Relaxed structures: amorphous Co68P24Fe8

A learned potential made each cell by melting and quenching, and DFT then relaxed it at 0 K.

A cell of the glass, with its volume free (68 Co, 8 Fe and 24 P atoms), relaxed in r2SCAN:
100
Lattice="10.3387 0 0 0 10.3387 0 0 0 10.3387" pbc="T T T"
Co 2.151 1.085 0.18
Co 10.099 0.015 0.376
P 4.404 1.094 0.368
Co 7.247 7.47 0.391
Co 1.67 3.449 0.471
Co 5.629 3.162 0.552
Co 10.042 7.89 0.561
Co 1.188 5.809 0.76
P 9.162 5.88 0.772
Fe 5.882 9.661 0.924
Co 3.641 4.766 0.986
Co 9.385 3.635 1.174
Co 6.108 5.454 1.393
P 5.109 7.4 1.437
Co 2.907 7.824 1.373
P 8.251 9.232 1.362
P 1.513 9.548 1.417
Co 8.38 1.081 2.004
Co 3.446 2.508 1.976
P 7.275 3.031 1.967
Co 3.511 0.034 2.06
Fe 0.791 1.414 2.236
Co 5.65 1.354 2.355
Co 8.701 7.337 2.569
Co 1.174 3.649 2.726
P 1.732 6.694 2.729
Co 9.994 9.467 2.745
Co 10.086 5.446 2.888
Co 5.399 3.864 2.97
Co 3.942 6.195 2.961
Co 7.757 4.839 3.184
Co 6.587 7.18 3.172
Co 4.644 8.632 3.201
Co 6.962 9.696 3.247
P 3.224 4.158 3.405
Fe 9.223 2.844 3.491
P 2.623 1.257 3.724
Fe 2.127 9.207 3.658
P 8.836 0.493 4.123
Co 0.307 7.549 4.116
Fe 6.941 1.993 4.205
Co 4.863 0.204 4.416
Co 1.774 5.413 4.451
Co 4.226 2.51 4.712
Co 0.833 2.146 4.78
P 10.312 4.283 4.842
Co 8.475 8.497 4.815
Co 8.825 6.175 4.861
P 4.41 7.068 4.869
Co 6.456 6.001 5.07
P 6.005 3.89 5.177
Co 4.124 5.002 5.201
Co 0.184 9.882 5.204
Co 5.996 8.519 5.324
Co 8.166 3.92 5.614
Co 7.086 0.12 5.68
P 1.615 8.148 5.681
Co 2.696 0.716 5.822
Co 3.589 8.715 5.945
Co 8.98 1.581 5.999
Co 2.321 3.682 6.287
Co 2.57 6.341 6.63
Co 10.159 7.361 6.61
Co 6.172 2.383 6.738
Co 7.561 7.326 6.699
Co 5.018 0.156 6.804
P 0.787 1.279 6.773
Co 10.282 3.393 6.847
P 3.929 2.151 6.996
Co 4.976 6.845 7.12
Co 8.886 9.351 7.134
Co 6.638 4.948 7.314
Co 4.286 4.273 7.439
P 0.919 5.222 7.43
Co 1.414 9.519 7.393
Fe 8.945 5.434 7.465
P 7.582 0.836 7.714
Co 8.247 3.106 8.002
P 3.92 8.999 8.043
Fe 6.382 8.995 8.048
Co 9.723 0.978 8.414
Co 3.229 0.704 8.467
Co 1.517 2.55 8.514
P 6.591 6.683 8.723
P 6.106 3.386 8.778
Co 0.879 6.918 8.842
Co 8.726 7.436 8.822
P 10.283 9.026 8.935
Co 5.806 1.171 9.028
Co 2.409 4.827 8.985
Co 10.178 4.376 9.316
Co 4.986 5.256 9.447
Co 3.714 2.892 9.468
Co 4.784 7.758 9.636
Co 7.898 9.947 9.621
Co 2.305 9.029 9.662
Co 7.641 4.896 9.771
P 2.86 6.752 9.809
Fe 7.936 2.075 10.121
P 0.046 2.1 10.172

A cell of the glass, with its volume free (68 Co, 8 Fe and 24 P atoms), relaxed in r2SCAN:
100
Lattice="10.3305 0 0 0 10.3305 0 0 0 10.3305" pbc="T T T"
Co 1.396 4.816 0.046
Fe 0.242 0.764 0.059
Co 6.762 1.156 0.156
Co 9.453 3.452 0.5
Co 5.441 6.961 0.494
Co 8.545 9.753 0.598
P 9.64 5.637 0.678
Co 3.8 4.931 0.797
P 4.697 0.642 0.887
P 0.194 8.895 0.912
P 8.694 1.538 1.249
Co 3.703 2.618 1.312
P 7.148 8.363 1.378
Co 1.255 2.495 1.506
P 3.576 7.783 1.523
Co 2.161 9.44 1.528
Co 7.002 3.102 1.643
Co 9.138 7.436 1.731
P 6.044 5.263 1.775
Fe 1.63 6.58 1.798
Co 5.232 9.165 1.875
Co 8.282 5.085 2.416
Fe 10.111 0.38 2.524
Co 0.354 4.566 2.56
Co 2.6 4.143 2.681
Co 7.368 0.629 2.758
Co 2.636 0.963 2.784
Co 5.163 1.373 2.892
Co 4.177 6.196 2.905
Co 5.092 3.825 3.035
Co 6.627 7.036 2.953
Co 8.924 2.776 3.165
Co 0.534 8.316 3.194
Co 8.374 8.963 3.468
Co 3.272 8.621 3.69
Fe 0.918 2.267 3.84
P 6.793 2.707 3.898
Co 9.066 6.729 4.078
P 1.085 6.426 4.239
Co 5.777 9.343 4.185
P 4.133 0.376 4.524
Co 3.408 2.546 4.519
P 0.495 10.075 4.514
P 3.942 4.692 4.619
Co 7.159 5.134 4.623
P 5.036 7.325 4.579
Co 8.917 0.787 4.689
Co 9.598 4.566 4.663
Co 1.606 4.347 5.022
Co 7.185 7.553 5.202
Co 6.321 1.119 5.327
Co 3.085 6.488 5.424
Co 1.528 8.364 5.438
Co 2.206 0.496 5.631
P 7.453 9.645 5.648
Co 5.626 3.579 5.66
Co 8.038 2.907 5.776
Co 9.434 8.644 5.927
Co 0.039 2.303 6.009
Fe 3.971 8.82 6.127
P 2.165 2.513 6.386
Co 8.386 6.089 6.522
Co 0.58 6.187 6.499
Fe 4.336 1.536 6.614
Co 5.707 6.279 6.561
Co 3.465 4.224 6.732
P 9.558 4.258 6.8
Co 8.824 0.762 7.025
P 1.114 9.465 7.235
Co 5.784 9.991 7.349
Co 2.389 7.7 7.65
Co 7.473 8.264 7.595
Fe 7.109 4.457 7.661
Co 1.169 3.896 7.757
P 5.067 3.327 7.861
P 9.563 7.328 7.896
Co 1.079 1.195 7.999
Co 6.867 1.948 7.953
Co 3.253 10.123 7.954
P 2.423 5.605 8.118
Co 9.323 2.716 8.325
Co 4.716 7.85 8.288
Co 9.647 9.395 8.575
P 6.506 6.572 8.741
P 7.694 0.011 8.828
Co 4.628 5.342 8.797
Co 9.396 5.261 8.8
Fe 4.759 1.193 9.015
Co 3.144 3.296 9.247
Co 1.605 9.249 9.472
P 0.935 2.767 9.614
P 7.644 3.079 9.676
Co 0.434 7.168 9.844
Co 8.244 7.41 9.807
Co 6.271 9.095 9.789
Co 2.963 6.854 9.893
Co 5.457 3.329 10.067
Co 3.908 9.163 10.078
Co 2.635 1.007 10.196
Co 7.329 5.124 10.295

A cell of the glass, with its volume free (68 Co, 8 Fe and 24 P atoms), relaxed in r2SCAN:
100
Lattice="10.3329 0 0 0 10.3329 0 0 0 10.3329" pbc="T T T"
Fe 9.393 4.218 0.311
P 7.976 8.636 0.266
Co 6.998 4.265 0.363
Co 2.955 3.358 0.615
Co 8.12 6.536 0.583
Co 3.764 0.791 0.721
Co 5.978 1.879 0.674
Co 1.417 5.204 0.83
Co 5.921 9.118 0.882
P 10.185 0.708 1.078
P 4.993 4.15 1.145
Co 0.693 2.747 1.22
Fe 1.637 9.477 1.242
Co 5.733 6.495 1.294
Co 8.061 0.077 1.597
Co 8.386 2.482 1.599
P 9.987 6.255 1.603
Co 3.486 7.524 1.573
Co 9.762 8.409 1.623
Co 3.491 5.225 2.319
P 3.621 9.642 2.3
Co 4.217 2.48 2.533
Co 5.567 0.538 2.567
Co 7.477 7.816 2.638
Fe 2.038 1.153 2.689
P 2.022 3.605 2.73
Fe 7.915 5.213 2.663
Co 1.518 7.091 2.676
Co 10.199 4.395 2.772
Fe 6.416 3.217 2.892
Co 5.181 8.289 3.029
Co 9.946 1.279 3.18
P 9.003 9.575 3.405
Co 5.78 5.993 3.588
Co 0.853 9.269 3.596
P 8.674 3.153 3.763
Co 9.697 7.029 3.805
Co 7.559 1.171 3.957
Co 3.581 6.78 4.074
Co 4.643 4.097 4.274
Co 1.587 5.225 4.272
P 6.053 9.797 4.402
Co 2.844 2.63 4.606
Co 3.622 9.56 4.552
Co 5.11 1.47 4.822
P 7.587 6.542 4.751
Fe 0.5 3.037 5.017
Co 9.311 5.03 5.044
Co 7.996 8.695 5.035
Co 1.398 0.729 5.13
Co 1.492 7.475 5.224
Co 6.808 4.429 5.311
Co 5.728 7.868 5.444
Co 9.383 0.571 5.455
Co 8.577 2.849 5.895
P 2.809 4.431 5.864
P 3.655 7.792 6.023
P 0.376 9.166 5.979
P 3.408 0.896 6.12
Co 4.677 5.705 6.059
Co 6.813 0.06 6.348
P 6.573 2.222 6.291
Fe 9.43 7.003 6.376
Co 4.631 3.153 6.612
Co 1.001 5.532 6.801
Co 2.401 9.329 6.815
Co 2.048 2.497 6.969
Co 6.973 6.192 7.064
P 6.976 8.364 7.232
Co 8.993 9.429 7.291
P 10.179 2.644 7.44
Co 9.196 4.689 7.436
Co 4.905 9.14 7.597
Co 0.554 0.552 7.696
Co 8.355 1.34 7.748
Co 6.897 3.825 7.92
Co 3.178 4.66 7.931
Co 0.627 7.886 7.955
Fe 3.306 7.255 8.141
P 5.188 5.471 8.216
Co 5.924 1.606 8.339
Co 3.394 0.619 8.357
Co 8.457 7.624 8.67
P 3.104 2.645 8.912
Co 7.109 9.758 8.927
P 7.887 5.509 9.02
P 1.783 5.771 9.018
P 1.859 9.454 9.029
Co 1.03 3.64 9.103
Co 5.849 7.396 9.229
Co 10.055 6.004 9.281
Co 4.941 3.642 9.366
P 5.157 0.036 9.55
P 7.548 2.419 9.63
Co 9.646 1.911 9.652
Co 9.974 9.557 9.694
Co 3.735 8.728 9.933
Co 1.606 1.166 10.013
Co 3.811 5.873 10.174
Co 1.525 7.545 10.325

A cell of the glass, with its volume free (68 Co, 8 Fe and 24 P atoms), relaxed in r2SCAN:
100
Lattice="10.3315 0 0 0 10.3315 0 0 0 10.3315" pbc="T T T"
Fe 2.784 0.032 0.102
Co 4.904 1.758 0.513
Fe 0.435 6.234 0.524
Co 9.3 4.107 0.629
Co 8.266 6.486 0.605
P 9.747 1.929 0.736
Co 7.486 2.345 0.795
Co 4.981 5.735 0.938
Co 0.546 9.943 1.044
P 8.146 8.971 1.176
Co 1.492 1.883 1.291
Co 6.176 7.994 1.3
Fe 3.41 3.704 1.608
Co 3.686 8.53 1.579
Co 1.127 4.309 1.66
Co 6.65 0.203 1.778
P 4.426 0.178 1.946
Co 2.709 6.299 1.933
Co 5.817 3.687 2.053
Co 9.71 7.888 2.135
P 1.542 8.251 2.159
P 7.884 4.126 2.258
Co 9.101 0.427 2.463
Co 9.535 5.446 2.611
Co 9.897 2.852 2.833
P 4.726 6.952 2.787
Co 2.436 0.238 2.917
Co 6.786 6.071 3.073
Co 4.597 1.995 3.312
Co 2.039 2.825 3.356
Co 7.692 8.812 3.445
Co 7.483 2.265 3.538
P 2.019 5.019 3.53
Co 5.244 9.016 3.458
Fe 4.277 4.801 3.721
Co 0.455 9.387 3.785
Co 0.786 6.877 3.918
P 8.852 6.892 4.008
Co 2.923 8.081 3.968
P 6.513 0.405 4.07
P 6.045 3.549 4.463
Co 8.12 4.595 4.599
Co 0.668 1.389 4.689
Co 0.27 4.586 4.76
Co 8.607 0.442 4.927
P 2.98 1.556 4.858
P 9.232 2.646 4.991
Co 4.922 6.886 4.995
Co 4.671 0.297 5.347
Co 2.515 5.985 5.409
Co 2.29 9.86 5.436
Co 7.267 6.83 5.489
Co 9.142 8.487 5.468
Fe 2.186 3.555 5.75
Co 6.639 9.192 5.674
Co 4.552 2.825 5.895
P 3.989 8.611 6.015
P 0.244 10.015 6.058
Co 7.288 2.624 6.228
Co 6.095 4.936 6.223
Co 1.264 7.846 6.193
Co 9.654 6.322 6.444
P 3.971 4.938 6.648
Co 9.416 3.954 6.797
P 5.671 1.286 6.949
Co 2.057 1.338 7.006
Co 9.648 1.441 6.953
P 7.822 8.24 7.206
Fe 1.243 5.218 7.343
Co 5.516 7.331 7.284
Co 7.525 0.439 7.744
P 0.765 2.928 7.697
Co 3.1 6.791 7.669
Co 5.259 9.542 7.707
P 7.533 4.146 7.82
Co 9.507 9.429 7.896
Co 3.087 3.503 8.137
Co 7.482 6.265 8.064
Co 2.855 9.143 8.051
Co 0.799 7.24 8.371
Co 3.941 1.115 8.506
Co 5.028 5.239 8.584
Co 6.14 2.612 8.65
Co 9.511 5.359 8.943
Co 8.85 2.695 8.968
P 0.967 9.473 9.112
Co 0.629 1.269 9.272
Co 7.246 8.662 9.284
Co 4.293 7.626 9.601
P 6.637 0.749 9.714
Fe 1.002 3.807 9.733
Fe 2.792 5.542 9.797
P 6.299 6.706 9.814
P 2.822 2.314 10.004
Co 7.11 4.584 9.985
Co 9.63 8.167 9.973
Co 8.729 0.259 10.071
P 5.058 3.803 10.215
Co 5.06 9.703 10.189
Co 2.009 7.936 10.31
